Relaxed structures from a DFT study of gaseous W(N2); name: (dinitrogen)tungsten

They can include metastable forms and fragments. An ion may have rearranged or come apart. Learned potentials proposed many of the starting structures.

The neutral form of W(N2) (2 N and 1 W atoms, quintet), relaxed in ωB97X-D3(BJ):
3
pbc="F F F"
W 1.389 -0.456 -0.852
N -0.239 0.079 0.146
N -1.151 0.377 0.706

The cation of W(N2) (2 N and 1 W atoms, charge +1, sextet), relaxed in ωB97X-D3(BJ):
3
pbc="F F F"
W 1.434 -0.479 -0.878
N -0.268 0.09 0.164
N -1.166 0.39 0.714

The anion of W(N2) (2 N and 1 W atoms, charge -1, quartet), relaxed in ωB97X-D3(BJ):
3
pbc="F F F"
W 1.366 -0.457 -0.836
N -0.208 0.07 0.127
N -1.158 0.387 0.709
